Relaxed structures from a DFT study of CF2 adsorbed on θ-TaN(0001), with a full layer of NH in the places of the next N

They can include metastable forms and reference structures, such as a clean host or a free molecule. Learned potentials proposed many of the starting structures, and made any amorphous part.

A slab (CF2H12N48Ta48), relaxed in r2SCAN+rVV10 with the first 36 atoms held:
111
Lattice="10.1499 0 0 -5.0749 8.79 0 0 0 28" pbc="T T F"
Ta 0 0 5
Ta 5.075 0 5
Ta 2.537 1.465 5
Ta 7.612 1.465 5
Ta 0 2.93 5
Ta 5.075 2.93 5
Ta -2.537 4.395 5
Ta 2.537 4.395 5
Ta 0 5.86 5
Ta 5.075 5.86 5
Ta -2.537 7.325 5
Ta 2.537 7.325 5
N 3.383 0 6.44
N 8.458 0 6.44
N 0.846 1.465 6.44
N 5.921 1.465 6.44
N -1.692 2.93 6.44
N 3.383 2.93 6.44
N 0.846 4.395 6.44
N 5.921 4.395 6.44
N -1.692 5.86 6.44
N 3.383 5.86 6.44
N -4.229 7.325 6.44
N 0.846 7.325 6.44
Ta 0 0 7.88
Ta 5.075 0 7.88
Ta 2.537 1.465 7.88
Ta 7.612 1.465 7.88
Ta 0 2.93 7.88
Ta 5.075 2.93 7.88
Ta -2.537 4.395 7.88
Ta 2.537 4.395 7.88
Ta 0 5.86 7.88
Ta 5.075 5.86 7.88
Ta -2.537 7.325 7.88
Ta 2.537 7.325 7.88
N 3.384 -0.001 9.313
N 8.457 -0.001 9.313
N 0.845 1.465 9.312
N 5.92 1.464 9.313
N 3.383 2.93 9.312
N 8.457 2.929 9.313
N 0.845 4.395 9.313
N 5.921 4.394 9.312
N -1.691 5.859 9.313
N 3.382 5.86 9.313
N -4.229 7.325 9.312
N 0.845 7.324 9.313
Ta 2.537 1.464 10.769
Ta 7.611 1.462 10.771
Ta -0.002 2.928 10.77
Ta 5.074 2.928 10.769
Ta 2.536 4.395 10.768
Ta 7.612 4.392 10.77
Ta -0.001 5.859 10.772
Ta 5.074 5.859 10.769
Ta -2.537 7.323 10.768
Ta 2.536 7.324 10.772
Ta 0 8.788 10.772
Ta 5.074 8.788 10.769
N 3.384 -0.001 12.174
N 0.845 1.464 12.174
N 5.918 1.463 12.178
N 3.381 2.931 12.172
N 8.456 2.927 12.176
N 0.843 4.395 12.176
N 5.92 4.394 12.174
N -1.69 5.858 12.176
N 3.382 5.861 12.174
N -4.227 7.324 12.172
N 0.845 7.324 12.181
N 3.383 8.787 12.178
Ta 2.539 1.464 13.634
Ta 7.607 1.456 13.645
Ta -0.004 2.928 13.638
Ta 5.073 2.927 13.634
Ta 2.533 4.398 13.633
Ta 7.613 4.39 13.638
Ta -0.002 5.857 13.646
Ta 5.073 5.861 13.634
Ta -2.533 7.323 13.633
Ta 2.535 7.323 13.643
Ta 0 8.787 13.643
Ta 5.073 8.787 13.634
N 3.376 0.008 14.858
N 8.463 -0.001 14.876
N 0.847 1.464 14.866
N 5.917 1.469 14.876
N 3.383 2.933 14.864
N 8.458 2.929 14.872
N 0.847 4.387 14.865
N 5.919 4.396 14.866
N -1.699 5.858 14.865
N 3.394 5.858 14.858
N -4.227 7.326 14.864
N 0.841 7.317 14.954
H 8.532 0.009 15.885
H 0.861 1.473 15.877
H 5.892 1.534 15.885
H 3.375 2.945 15.875
H -1.68 2.951 15.883
H 0.876 4.435 15.875
H 5.919 4.412 15.877
H -1.672 5.906 15.875
H 3.356 5.854 15.868
H -4.212 7.326 15.875
H -1.684 8.763 15.868
C 0.915 7.445 16.317
H 1.433 8.343 16.669
F 1.55 6.367 16.951
F -0.336 7.456 16.951

A slab (H12N48Ta48), relaxed in r2SCAN+rVV10 with the first 36 atoms held:
108
Lattice="10.1499 0 0 -5.0749 8.79 0 0 0 28" pbc="T T F"
Ta 0 0 5
Ta 5.075 0 5
Ta 2.537 1.465 5
Ta 7.612 1.465 5
Ta 0 2.93 5
Ta 5.075 2.93 5
Ta -2.537 4.395 5
Ta 2.537 4.395 5
Ta 0 5.86 5
Ta 5.075 5.86 5
Ta -2.537 7.325 5
Ta 2.537 7.325 5
N 3.383 0 6.44
N 8.458 0 6.44
N 0.846 1.465 6.44
N 5.921 1.465 6.44
N -1.692 2.93 6.44
N 3.383 2.93 6.44
N 0.846 4.395 6.44
N 5.921 4.395 6.44
N -1.692 5.86 6.44
N 3.383 5.86 6.44
N -4.229 7.325 6.44
N 0.846 7.325 6.44
Ta 0 0 7.88
Ta 5.075 0 7.88
Ta 2.537 1.465 7.88
Ta 7.612 1.465 7.88
Ta 0 2.93 7.88
Ta 5.075 2.93 7.88
Ta -2.537 4.395 7.88
Ta 2.537 4.395 7.88
Ta 0 5.86 7.88
Ta 5.075 5.86 7.88
Ta -2.537 7.325 7.88
Ta 2.537 7.325 7.88
N 3.384 0.001 9.312
N 0.845 1.465 9.313
N 5.921 1.465 9.313
N -1.692 2.929 9.315
N 3.382 2.93 9.313
N 0.845 4.394 9.314
N 5.92 4.394 9.314
N -1.692 5.859 9.312
N 3.383 5.859 9.314
N 0.847 7.325 9.315
N 5.918 7.324 9.311
N 3.383 8.789 9.313
Ta 2.535 1.463 10.767
Ta 7.614 1.466 10.771
Ta -0.005 2.933 10.773
Ta 5.073 2.929 10.769
Ta 2.535 4.394 10.771
Ta 7.61 4.395 10.768
Ta 0 5.86 10.768
Ta 5.074 5.858 10.772
Ta -2.541 7.326 10.76
Ta 2.538 7.324 10.771
Ta -5.074 8.788 10.77
Ta 0.003 8.789 10.77
N -1.698 5.872 12.141
N 8.468 0.001 12.18
N 0.838 1.462 12.182
N 5.922 1.46 12.18
N -1.696 2.94 12.182
N 3.378 2.925 12.173
N 0.836 4.397 12.182
N 5.921 4.397 12.179
N 3.387 5.857 12.182
N -4.228 7.322 12.175
N 0.847 7.321 12.178
N -1.689 8.781 12.175
Ta 0.014 0.009 13.636
Ta 2.531 1.456 13.637
Ta 7.624 1.451 13.637
Ta -0.01 2.936 13.641
Ta 5.054 2.914 13.635
Ta 2.536 4.381 13.638
Ta 5.066 5.841 13.645
Ta -2.523 7.33 13.625
Ta 2.566 7.33 13.645
Ta 0.004 8.78 13.636
Ta -2.538 4.441 13.685
Ta -0.039 5.881 13.678
N -1.686 5.843 14.802
N 3.39 0.009 14.868
N 0.846 1.47 14.878
N 5.931 1.469 14.872
N 3.379 2.926 14.871
N 8.458 2.9 14.872
N 0.863 4.379 14.871
N 5.887 4.353 14.87
N 3.367 5.845 14.879
N 0.881 7.336 14.871
N 3.4 8.787 14.886
N 5.875 7.217 15.102
H -3.488 6.875 15.669
H 5.268 7.701 15.763
H 3.42 0.014 15.88
H 8.382 0.073 15.892
H 0.858 1.516 15.889
H 5.929 1.482 15.884
H 3.396 2.943 15.882
H 8.447 2.938 15.883
H 5.934 4.329 15.881
H 0.85 4.412 15.883
H 3.37 5.833 15.891
H 0.872 7.292 15.882

A slab (CF2H12N48Ta48), relaxed in rev-vdW-DF2 with the first 36 atoms held:
111
Lattice="10.1844 0 0 -5.0922 8.8199 0 0 0 28.0952" pbc="T T F"
Ta 0 0 5.017
Ta 5.092 0 5.017
Ta 2.546 1.47 5.017
Ta 7.638 1.47 5.017
Ta 0 2.94 5.017
Ta 5.092 2.94 5.017
Ta -2.546 4.41 5.017
Ta 2.546 4.41 5.017
Ta 0 5.88 5.017
Ta 5.092 5.88 5.017
Ta -2.546 7.35 5.017
Ta 2.546 7.35 5.017
N 3.394 0 6.462
N 8.487 0 6.462
N 0.849 1.47 6.462
N 5.941 1.47 6.462
N -1.698 2.94 6.462
N 3.395 2.94 6.462
N 0.849 4.41 6.462
N 5.941 4.41 6.462
N -1.698 5.88 6.462
N 3.394 5.88 6.462
N -4.243 7.35 6.462
N 0.849 7.35 6.462
Ta 0 0 7.907
Ta 5.092 0 7.907
Ta 2.546 1.47 7.907
Ta 7.638 1.47 7.907
Ta 0 2.94 7.907
Ta 5.092 2.94 7.907
Ta -2.546 4.41 7.907
Ta 2.546 4.41 7.907
Ta 0 5.88 7.907
Ta 5.092 5.88 7.907
Ta -2.546 7.35 7.907
Ta 2.546 7.35 7.907
N 8.488 0 9.345
N 0.848 1.47 9.346
N 5.941 1.469 9.344
N -1.698 2.941 9.346
N 3.394 2.939 9.345
N 0.848 4.41 9.345
N 5.942 4.411 9.346
N -1.698 5.88 9.347
N 3.395 5.88 9.345
N -4.242 7.349 9.347
N 0.849 7.349 9.345
N -1.698 8.818 9.347
Ta 0.001 0 10.806
Ta 2.543 1.469 10.807
Ta 7.637 1.472 10.806
Ta -0.003 2.942 10.806
Ta 5.09 2.938 10.805
Ta -2.546 4.414 10.808
Ta 2.547 4.408 10.805
Ta 0.001 5.881 10.807
Ta 5.096 5.882 10.803
Ta -2.544 7.346 10.811
Ta 2.551 7.35 10.802
Ta 0.001 8.817 10.805
N 8.495 0.005 12.22
N 0.837 1.473 12.222
N 5.936 1.466 12.215
N 3.389 2.93 12.217
N 8.478 2.951 12.221
N 0.848 4.413 12.219
N 5.933 4.412 12.225
N -1.698 5.885 12.227
N 3.41 5.874 12.217
N 0.858 7.346 12.217
N -4.233 7.352 12.226
N -1.706 8.808 12.228
Ta 10.167 0.003 13.679
Ta 2.534 1.462 13.687
Ta 7.634 1.474 13.684
Ta -0.014 2.946 13.686
Ta 5.086 2.937 13.677
Ta 2.547 4.406 13.682
Ta 7.621 4.409 13.692
Ta 0.021 5.885 13.683
Ta 5.082 5.874 13.681
Ta 2.56 7.345 13.677
Ta -2.537 7.364 13.71
Ta 0.002 8.809 13.683
N 3.41 0.013 14.937
N 8.48 0.002 14.925
N 0.841 1.465 14.937
N 5.936 1.47 14.922
N 3.391 2.936 14.922
N 8.476 2.931 14.933
N 0.861 4.406 14.928
N 5.925 4.407 14.936
N 3.394 5.875 14.932
N 0.871 7.351 14.918
N -1.621 5.766 15.098
N -4.158 7.396 15.154
H 5.728 6.587 15.732
H -4.183 8.194 15.806
H 8.457 0.017 15.947
H 5.933 1.468 15.944
H 3.396 2.938 15.944
H 5.894 4.296 15.95
H 0.904 7.372 15.936
H 3.438 0.081 15.956
H 0.817 1.589 15.953
H 8.468 2.924 15.955
H 0.877 4.414 15.95
H 3.353 5.854 15.953
C -1.785 6.085 16.3
F -2.778 5.67 17.11
F -0.957 6.799 17.075

A slab (CF2H12N48Ta48), relaxed in vdW-DF2 with the first 36 atoms held:
111
Lattice="10.427 0 0 -5.2135 9.03 0 0 0 28.7644" pbc="T T F"
Ta 0 0 5.137
Ta 5.214 0 5.137
Ta 2.606 1.505 5.137
Ta 7.82 1.505 5.137
Ta 0 3.01 5.137
Ta 5.214 3.01 5.137
Ta -2.606 4.515 5.137
Ta 2.606 4.515 5.137
Ta 0 6.02 5.137
Ta 5.213 6.02 5.137
Ta -2.606 7.525 5.137
Ta 2.606 7.525 5.137
N 3.475 0 6.616
N 8.689 0 6.616
N 0.869 1.505 6.616
N 6.083 1.505 6.616
N -1.738 3.01 6.616
N 3.475 3.01 6.616
N 0.869 4.515 6.616
N 6.083 4.515 6.616
N -1.738 6.02 6.616
N 3.475 6.02 6.616
N -4.345 7.525 6.616
N 0.869 7.525 6.616
Ta 0 0 8.095
Ta 5.214 0 8.095
Ta 2.606 1.505 8.095
Ta 7.82 1.505 8.095
Ta 0 3.01 8.095
Ta 5.214 3.01 8.095
Ta -2.606 4.515 8.095
Ta 2.606 4.515 8.095
Ta 0 6.02 8.095
Ta 5.213 6.02 8.095
Ta -2.606 7.525 8.095
Ta 2.606 7.525 8.095
N 8.689 0 9.566
N 0.868 1.504 9.568
N 6.082 1.504 9.566
N -1.738 3.011 9.568
N 3.475 3.009 9.566
N 0.868 4.515 9.566
N 6.083 4.516 9.568
N -1.738 6.02 9.569
N 3.476 6.02 9.567
N -4.344 7.524 9.568
N 0.869 7.524 9.567
N -1.739 9.028 9.569
Ta 0 0.001 11.066
Ta 2.603 1.504 11.065
Ta 7.819 1.507 11.065
Ta -0.003 3.012 11.065
Ta 5.211 3.007 11.063
Ta -2.606 4.519 11.066
Ta 2.607 4.513 11.063
Ta 0 6.02 11.066
Ta 5.217 6.022 11.06
Ta -2.605 7.521 11.069
Ta 2.611 7.525 11.061
Ta 0.001 9.027 11.063
N 8.696 0.004 12.513
N 0.857 1.508 12.513
N 6.077 1.499 12.505
N 3.47 2.999 12.506
N 8.68 3.022 12.511
N 0.867 4.518 12.511
N 6.076 4.517 12.514
N -1.74 6.025 12.517
N 3.491 6.014 12.506
N -4.335 7.528 12.513
N 0.877 7.519 12.51
N -1.748 9.018 12.518
Ta 10.41 0.001 14.012
Ta 2.593 1.496 14.014
Ta 7.815 1.51 14.012
Ta -0.016 3.018 14.014
Ta 5.208 3.006 14.006
Ta 2.608 4.512 14.009
Ta 7.8 4.516 14.023
Ta 0.023 6.027 14.013
Ta 5.201 6.004 14.002
Ta -2.605 7.543 14.031
Ta 2.626 7.517 14.008
Ta -0.002 9.014 14.009
N 3.491 0.008 15.274
N 8.68 0.004 15.264
N 0.859 1.507 15.27
N 6.076 1.503 15.258
N 3.472 3.005 15.258
N 8.677 2.999 15.27
N 0.885 4.51 15.265
N 6.063 4.513 15.273
N 3.48 6.014 15.27
N 0.891 7.526 15.257
N -1.656 5.89 15.493
N -4.233 7.622 15.556
H 5.858 6.823 16.109
H 8.664 0.011 16.281
H 3.523 0.06 16.289
H 6.073 1.5 16.275
H 0.838 1.596 16.284
H 3.477 3.008 16.275
H 8.67 2.987 16.288
H 6.038 4.431 16.285
H 0.904 4.513 16.282
H 3.444 5.987 16.287
H 0.909 7.547 16.271
H -4.118 8.356 16.253
C -1.77 6.114 16.713
F -2.76 5.662 17.546
F -0.927 6.829 17.514

A slab (H12N48Ta48), relaxed in rev-vdW-DF2 with the first 36 atoms held:
108
Lattice="10.1844 0 0 -5.0922 8.8199 0 0 0 28.0952" pbc="T T F"
Ta 0 0 5.017
Ta 5.092 0 5.017
Ta 2.546 1.47 5.017
Ta 7.638 1.47 5.017
Ta 0 2.94 5.017
Ta 5.092 2.94 5.017
Ta -2.546 4.41 5.017
Ta 2.546 4.41 5.017
Ta 0 5.88 5.017
Ta 5.092 5.88 5.017
Ta -2.546 7.35 5.017
Ta 2.546 7.35 5.017
N 3.394 0 6.462
N 8.487 0 6.462
N 0.849 1.47 6.462
N 5.941 1.47 6.462
N -1.698 2.94 6.462
N 3.395 2.94 6.462
N 0.849 4.41 6.462
N 5.941 4.41 6.462
N -1.698 5.88 6.462
N 3.394 5.88 6.462
N -4.243 7.35 6.462
N 0.849 7.35 6.462
Ta 0 0 7.907
Ta 5.092 0 7.907
Ta 2.546 1.47 7.907
Ta 7.638 1.47 7.907
Ta 0 2.94 7.907
Ta 5.092 2.94 7.907
Ta -2.546 4.41 7.907
Ta 2.546 4.41 7.907
Ta 0 5.88 7.907
Ta 5.092 5.88 7.907
Ta -2.546 7.35 7.907
Ta 2.546 7.35 7.907
N 3.395 0 9.345
N 8.487 0 9.345
N 0.848 1.47 9.345
N 5.941 1.47 9.345
N -1.698 2.94 9.345
N 3.395 2.94 9.345
N 0.849 4.41 9.345
N 5.941 4.41 9.345
N -1.697 5.88 9.345
N 3.395 5.88 9.345
N -4.244 7.35 9.345
N 0.849 7.35 9.345
Ta 5.092 -0.001 10.807
Ta 2.546 1.469 10.807
Ta 7.638 1.469 10.807
Ta -0.001 2.939 10.807
Ta 5.092 2.939 10.807
Ta -2.546 4.409 10.807
Ta 2.546 4.409 10.807
Ta -0.001 5.879 10.807
Ta 5.092 5.879 10.807
Ta -2.546 7.349 10.807
Ta 2.546 7.349 10.807
Ta 5.092 8.819 10.807
N 3.395 0 12.216
N 8.487 0 12.216
N 0.849 1.47 12.216
N 5.941 1.47 12.216
N -1.697 2.94 12.216
N 3.395 2.94 12.216
N 0.849 4.41 12.216
N 5.941 4.41 12.216
N -1.697 5.88 12.216
N 3.395 5.88 12.216
N -4.244 7.35 12.216
N 0.849 7.35 12.216
Ta 5.092 -0.001 13.683
Ta 10.184 -0.001 13.683
Ta 2.545 1.469 13.683
Ta 7.638 1.469 13.683
Ta -0.001 2.939 13.683
Ta 5.092 2.939 13.683
Ta -2.547 4.409 13.683
Ta 2.545 4.409 13.683
Ta -0.001 5.879 13.683
Ta 5.092 5.879 13.683
Ta -2.547 7.349 13.683
Ta 2.546 7.349 13.683
N 3.395 0.001 14.923
N 8.488 0.001 14.923
N 0.849 1.471 14.923
N 5.941 1.471 14.923
N -1.697 2.941 14.923
N 3.396 2.941 14.923
N 0.849 4.411 14.923
N 5.942 4.411 14.923
N -1.697 5.881 14.923
N 3.395 5.881 14.923
N -4.243 7.351 14.923
N 0.849 7.351 14.923
H 3.398 0.006 15.945
H 8.49 0.006 15.945
H 0.852 1.476 15.945
H 5.944 1.476 15.945
H -1.694 2.946 15.945
H 3.398 2.946 15.945
H 0.852 4.416 15.945
H 5.944 4.416 15.945
H -1.694 5.886 15.945
H 3.398 5.886 15.945
H -4.24 7.356 15.945
H 0.852 7.356 15.945

A slab (H12N48Ta48), relaxed in vdW-DF2 with the first 36 atoms held:
108
Lattice="10.427 0 0 -5.2135 9.03 0 0 0 28.7644" pbc="T T F"
Ta 0 0 5.137
Ta 5.214 0 5.137
Ta 2.606 1.505 5.137
Ta 7.82 1.505 5.137
Ta 0 3.01 5.137
Ta 5.214 3.01 5.137
Ta -2.606 4.515 5.137
Ta 2.606 4.515 5.137
Ta 0 6.02 5.137
Ta 5.213 6.02 5.137
Ta -2.606 7.525 5.137
Ta 2.606 7.525 5.137
N 3.475 0 6.616
N 8.689 0 6.616
N 0.869 1.505 6.616
N 6.083 1.505 6.616
N -1.738 3.01 6.616
N 3.475 3.01 6.616
N 0.869 4.515 6.616
N 6.083 4.515 6.616
N -1.738 6.02 6.616
N 3.475 6.02 6.616
N -4.345 7.525 6.616
N 0.869 7.525 6.616
Ta 0 0 8.095
Ta 5.214 0 8.095
Ta 2.606 1.505 8.095
Ta 7.82 1.505 8.095
Ta 0 3.01 8.095
Ta 5.214 3.01 8.095
Ta -2.606 4.515 8.095
Ta 2.606 4.515 8.095
Ta 0 6.02 8.095
Ta 5.213 6.02 8.095
Ta -2.606 7.525 8.095
Ta 2.606 7.525 8.095
N 3.475 0 9.567
N 8.689 0 9.567
N 0.869 1.505 9.567
N 6.082 1.505 9.567
N -1.738 3.01 9.567
N 3.475 3.01 9.567
N 0.869 4.515 9.567
N 6.082 4.515 9.567
N -1.738 6.02 9.567
N 3.475 6.02 9.566
N -4.345 7.525 9.567
N 0.869 7.525 9.567
Ta 0 -0.001 11.066
Ta 5.213 0 11.066
Ta 2.607 1.504 11.066
Ta 7.82 1.504 11.066
Ta 0 3.01 11.066
Ta 5.213 3.01 11.066
Ta -2.607 4.514 11.066
Ta 2.607 4.514 11.066
Ta 0 6.019 11.066
Ta 5.213 6.019 11.066
Ta -2.607 7.525 11.066
Ta 2.607 7.524 11.066
N 3.476 0 12.508
N 8.689 0 12.508
N 0.869 1.505 12.508
N 6.082 1.505 12.508
N -1.738 3.01 12.508
N 3.476 3.01 12.508
N 0.869 4.515 12.508
N 6.082 4.515 12.508
N -1.738 6.02 12.508
N 3.476 6.02 12.508
N -4.345 7.525 12.508
N 0.869 7.525 12.508
Ta 0 0 14.012
Ta 5.213 0 14.012
Ta 2.606 1.504 14.012
Ta 7.82 1.504 14.012
Ta 0 3.01 14.012
Ta 5.213 3.01 14.012
Ta -2.607 4.514 14.012
Ta 2.606 4.514 14.012
Ta 0 6.02 14.012
Ta 5.213 6.02 14.012
Ta -2.607 7.525 14.012
Ta 2.606 7.525 14.012
N 3.476 0.002 15.263
N 8.69 0.002 15.263
N 0.87 1.506 15.263
N 6.083 1.506 15.263
N -1.737 3.011 15.263
N 3.476 3.011 15.263
N 0.87 4.516 15.263
N 6.083 4.516 15.263
N -1.737 6.021 15.263
N 3.476 6.021 15.263
N -4.344 7.527 15.263
N 0.87 7.527 15.263
H 3.478 0.004 16.279
H 8.691 0.004 16.279
H 0.871 1.51 16.28
H 6.085 1.51 16.279
H -1.735 3.014 16.279
H 3.478 3.014 16.279
H 0.871 4.52 16.279
H 6.085 4.52 16.279
H -1.735 6.024 16.279
H 3.478 6.025 16.279
H -4.342 7.529 16.279
H 0.872 7.529 16.279

A slab (CF2H12N48Ta48), relaxed in rev-vdW-DF2 with the first 36 atoms held:
111
Lattice="10.1844 0 0 -5.0922 8.8199 0 0 0 28.0952" pbc="T T F"
Ta 0 0 5.017
Ta 5.092 0 5.017
Ta 2.546 1.47 5.017
Ta 7.638 1.47 5.017
Ta 0 2.94 5.017
Ta 5.092 2.94 5.017
Ta -2.546 4.41 5.017
Ta 2.546 4.41 5.017
Ta 0 5.88 5.017
Ta 5.092 5.88 5.017
Ta -2.546 7.35 5.017
Ta 2.546 7.35 5.017
N 3.394 0 6.462
N 8.487 0 6.462
N 0.849 1.47 6.462
N 5.941 1.47 6.462
N -1.698 2.94 6.462
N 3.395 2.94 6.462
N 0.849 4.41 6.462
N 5.941 4.41 6.462
N -1.698 5.88 6.462
N 3.394 5.88 6.462
N -4.243 7.35 6.462
N 0.849 7.35 6.462
Ta 0 0 7.907
Ta 5.092 0 7.907
Ta 2.546 1.47 7.907
Ta 7.638 1.47 7.907
Ta 0 2.94 7.907
Ta 5.092 2.94 7.907
Ta -2.546 4.41 7.907
Ta 2.546 4.41 7.907
Ta 0 5.88 7.907
Ta 5.092 5.88 7.907
Ta -2.546 7.35 7.907
Ta 2.546 7.35 7.907
N 3.396 0 9.345
N 8.486 0 9.345
N 0.848 1.47 9.344
N 5.941 1.469 9.345
N -1.698 2.939 9.345
N 3.395 2.94 9.344
N 0.848 4.41 9.345
N 5.941 4.41 9.344
N -1.697 5.88 9.345
N 3.394 5.881 9.345
N 0.849 7.35 9.345
N -4.244 7.35 9.344
Ta 2.546 1.47 10.805
Ta 7.637 1.468 10.808
Ta -0.002 2.939 10.806
Ta 5.092 2.939 10.805
Ta 2.545 4.41 10.805
Ta 7.638 4.408 10.806
Ta 0 5.88 10.809
Ta 5.092 5.88 10.805
Ta -2.545 7.349 10.805
Ta 2.545 7.35 10.808
Ta 0.001 8.819 10.808
Ta 5.092 8.819 10.805
N 3.397 0 12.215
N 0.849 1.47 12.214
N 5.939 1.469 12.218
N 3.394 2.942 12.212
N 8.486 2.938 12.216
N 0.847 4.412 12.217
N 5.941 4.41 12.214
N -1.695 5.879 12.217
N 3.394 5.883 12.215
N 0.849 7.35 12.222
N -4.241 7.35 12.212
N 3.395 8.818 12.218
Ta 2.548 1.47 13.678
Ta 7.635 1.464 13.688
Ta -0.003 2.939 13.682
Ta 5.091 2.938 13.678
Ta -2.545 4.407 13.682
Ta 2.543 4.413 13.676
Ta -0.001 5.878 13.691
Ta 5.091 5.881 13.678
Ta -2.542 7.349 13.676
Ta 2.544 7.349 13.688
Ta 0.001 8.818 13.688
Ta 5.091 8.818 13.678
N 3.388 0.009 14.908
N 8.493 0.001 14.926
N 0.85 1.47 14.916
N 5.938 1.476 14.926
N -1.698 2.94 14.922
N 3.395 2.943 14.914
N 0.85 4.403 14.915
N 5.94 4.411 14.916
N -1.705 5.878 14.915
N 3.406 5.879 14.909
N -4.241 7.352 14.914
N 0.844 7.342 15.011
H 8.559 0.011 15.945
H 0.863 1.477 15.938
H 5.915 1.538 15.945
H -1.686 2.96 15.944
H 3.388 2.954 15.936
H 5.94 4.426 15.938
H 0.877 4.451 15.934
H -1.676 5.926 15.934
H 3.364 5.877 15.928
H -4.228 7.351 15.936
H -1.685 8.792 15.928
C 0.919 7.472 16.377
H 1.441 8.377 16.732
F 1.562 6.386 17.023
F -0.343 7.486 17.023

A slab (CF2H12N48Ta48), relaxed in vdW-DF2 with the first 36 atoms held:
111
Lattice="10.427 0 0 -5.2135 9.03 0 0 0 28.7644" pbc="T T F"
Ta 0 0 5.137
Ta 5.214 0 5.137
Ta 2.606 1.505 5.137
Ta 7.82 1.505 5.137
Ta 0 3.01 5.137
Ta 5.214 3.01 5.137
Ta -2.606 4.515 5.137
Ta 2.606 4.515 5.137
Ta 0 6.02 5.137
Ta 5.213 6.02 5.137
Ta -2.606 7.525 5.137
Ta 2.606 7.525 5.137
N 3.475 0 6.616
N 8.689 0 6.616
N 0.869 1.505 6.616
N 6.083 1.505 6.616
N -1.738 3.01 6.616
N 3.475 3.01 6.616
N 0.869 4.515 6.616
N 6.083 4.515 6.616
N -1.738 6.02 6.616
N 3.475 6.02 6.616
N -4.345 7.525 6.616
N 0.869 7.525 6.616
Ta 0 0 8.095
Ta 5.214 0 8.095
Ta 2.606 1.505 8.095
Ta 7.82 1.505 8.095
Ta 0 3.01 8.095
Ta 5.214 3.01 8.095
Ta -2.606 4.515 8.095
Ta 2.606 4.515 8.095
Ta 0 6.02 8.095
Ta 5.213 6.02 8.095
Ta -2.606 7.525 8.095
Ta 2.606 7.525 8.095
N 3.476 0 9.566
N 8.688 -0.001 9.567
N 0.868 1.505 9.566
N 6.082 1.504 9.567
N 3.476 3.01 9.566
N 8.689 3.009 9.567
N 0.868 4.515 9.566
N 6.082 4.514 9.566
N -1.737 6.019 9.566
N 3.475 6.02 9.566
N -4.345 7.525 9.566
N 0.869 7.525 9.567
Ta 2.606 1.505 11.064
Ta 7.819 1.503 11.066
Ta -0.002 3.009 11.065
Ta 5.213 3.009 11.064
Ta 2.605 4.515 11.063
Ta 7.82 4.513 11.065
Ta 0 6.019 11.068
Ta 5.213 6.02 11.064
Ta -2.606 7.524 11.063
Ta 2.605 7.525 11.067
Ta -5.214 9.029 11.064
Ta 0 9.029 11.067
N 3.478 0 12.506
N 0.869 1.505 12.506
N 6.08 1.504 12.51
N 3.474 3.012 12.504
N 8.688 3.007 12.508
N 0.867 4.516 12.508
N 6.082 4.515 12.506
N -1.736 6.019 12.508
N 3.475 6.022 12.506
N -4.342 7.524 12.504
N 0.869 7.524 12.514
N 3.476 9.027 12.51
Ta 2.609 1.504 14.008
Ta 7.816 1.497 14.016
Ta -0.004 3.01 14.012
Ta 5.212 3.007 14.007
Ta -2.605 4.512 14.012
Ta 2.603 4.52 14.005
Ta -0.001 6.019 14.021
Ta 5.211 6.022 14.008
Ta -2.601 7.524 14.005
Ta 2.605 7.525 14.017
Ta 0.001 9.028 14.017
Ta 5.212 9.027 14.007
N 3.468 0.009 15.246
N 3.488 6.018 15.246
N 8.696 0.002 15.265
N 0.87 1.504 15.254
N 6.08 1.512 15.265
N 3.475 3.014 15.252
N 8.688 3.009 15.26
N 0.87 4.506 15.252
N 6.081 4.516 15.254
N -1.746 6.017 15.252
N -4.341 7.527 15.252
N 0.864 7.516 15.368
H 8.75 0.013 16.28
H 0.88 1.51 16.271
H 6.064 1.564 16.28
H -1.729 3.025 16.277
H 3.467 3.023 16.269
H 6.08 4.527 16.271
H 0.899 4.552 16.267
H 3.445 6.011 16.261
H -1.72 6.065 16.267
H -4.329 7.525 16.269
H -1.731 8.998 16.261
C 0.934 7.637 16.733
H 1.443 8.52 17.123
F 1.584 6.518 17.394
F -0.361 7.64 17.394
